Relaxed structures from a DFT study of the reaction H* → H(g) (desorption of a radical) at a surface N adatom on H-covered GaN(0001)-2×2 with N adatoms

They can include metastable forms and reference structures, such as a clean host or a free molecule. Learned potentials proposed many of the starting structures, and made any amorphous part.

A slab (B3F9Ga48H14N51, net moment 1 μB), relaxed in r2SCAN+rVV10 with the first 45 atoms held:
125
Lattice="11.0051 0 0 -5.5026 9.5307 0 0 0 25" pbc="T T F"
F 3.091 1.156 6
F 8.459 2.099 6
F -0.544 3.099 6
F -2.412 4.332 6
F 2.956 5.276 6
F 4.958 6.276 6
F 3.091 7.509 6
F -2.546 8.453 6
F -0.544 9.453 6
B 3.668 0 6.457
B -1.834 3.177 6.457
B 3.668 6.354 6.457
H 9.171 0 6.987
H 0.917 1.588 6.987
H 6.42 1.588 6.987
H 3.668 3.177 6.987
H 0.917 4.765 6.987
H 6.42 4.765 6.987
H -1.834 6.354 6.987
H -4.585 7.942 6.987
H 0.917 7.942 6.987
N 3.668 0 7.997
N 9.171 0 7.997
N 0.917 1.588 7.997
N 6.42 1.588 7.997
N -1.834 3.177 7.997
N 3.668 3.177 7.997
N 0.917 4.765 7.997
N 6.42 4.765 7.997
N -1.834 6.354 7.997
N 3.668 6.354 7.997
N -4.585 7.942 7.997
N 0.917 7.942 7.997
Ga 1.834 0 8.635
Ga 7.337 0 8.635
Ga -0.917 1.588 8.635
Ga 4.586 1.588 8.635
Ga 1.834 3.177 8.635
Ga 7.337 3.177 8.635
Ga -0.917 4.765 8.635
Ga 4.585 4.765 8.635
Ga -3.668 6.354 8.635
Ga 1.834 6.354 8.635
Ga -0.917 7.942 8.635
Ga 4.585 7.942 8.635
N 7.341 0.007 10.572
N 4.588 1.594 10.572
N 10.082 1.583 10.58
N 1.839 3.185 10.572
N 7.334 3.168 10.58
N -0.914 4.771 10.572
N 4.579 4.759 10.58
N 1.832 6.344 10.58
N -3.664 6.361 10.572
N -0.923 7.936 10.58
N 4.588 7.948 10.572
N -3.67 9.522 10.58
Ga 3.675 0.01 11.224
Ga 0.917 1.588 11.198
Ga 6.406 1.589 11.241
Ga -1.828 3.188 11.224
Ga 3.676 3.166 11.242
Ga 0.903 4.766 11.242
Ga 6.418 4.764 11.198
Ga -1.827 6.343 11.241
Ga 3.674 6.364 11.225
Ga 0.917 7.94 11.198
Ga 6.406 7.943 11.241
Ga 3.676 9.52 11.241
N 0.919 1.592 13.11
N 6.418 4.767 13.11
N 0.919 7.942 13.11
N 3.682 0.022 13.182
N 6.395 1.587 13.191
N -1.822 3.2 13.182
N 3.68 3.155 13.194
N 0.892 4.765 13.193
N -1.823 6.332 13.191
N 3.682 6.377 13.185
N 6.395 7.943 13.191
N 3.681 9.51 13.191
Ga 1.827 0.018 13.776
Ga -0.898 1.592 13.776
Ga 1.826 3.163 13.784
Ga 7.328 3.194 13.776
Ga 4.602 4.768 13.779
Ga 7.326 6.338 13.782
Ga 1.828 6.369 13.779
Ga -0.898 7.943 13.776
Ga 1.825 9.513 13.782
Ga 4.586 1.585 13.932
Ga -0.92 4.764 13.932
Ga 4.586 7.944 13.932
N 1.815 0.04 15.677
N -0.873 1.592 15.677
N 1.811 3.137 15.688
N 7.314 3.215 15.677
N 4.632 4.767 15.684
N 7.313 6.317 15.681
N 1.812 6.395 15.683
N -0.873 7.942 15.677
N 1.814 9.492 15.681
N 4.59 1.583 16.109
N -0.924 4.766 16.109
N 4.59 7.95 16.109
Ga 9.089 0.148 16.449
Ga 0.915 1.584 16.425
Ga 6.589 1.589 16.449
Ga 9.086 3.033 16.449
Ga 6.424 4.765 16.425
Ga -1.919 6.501 16.449
Ga -4.416 7.945 16.449
Ga 0.915 7.946 16.425
Ga -1.916 9.385 16.449
Ga 3.597 3.303 16.452
Ga 1.062 4.767 16.452
Ga 3.597 6.23 16.452
N 2.753 4.768 17.607
N 8.255 1.591 17.661
N -2.75 7.945 17.661
H 0.906 1.569 17.997
H 6.436 4.762 17.997
H 0.906 7.954 17.997
H 8.256 1.591 18.677
H -2.75 7.945 18.677
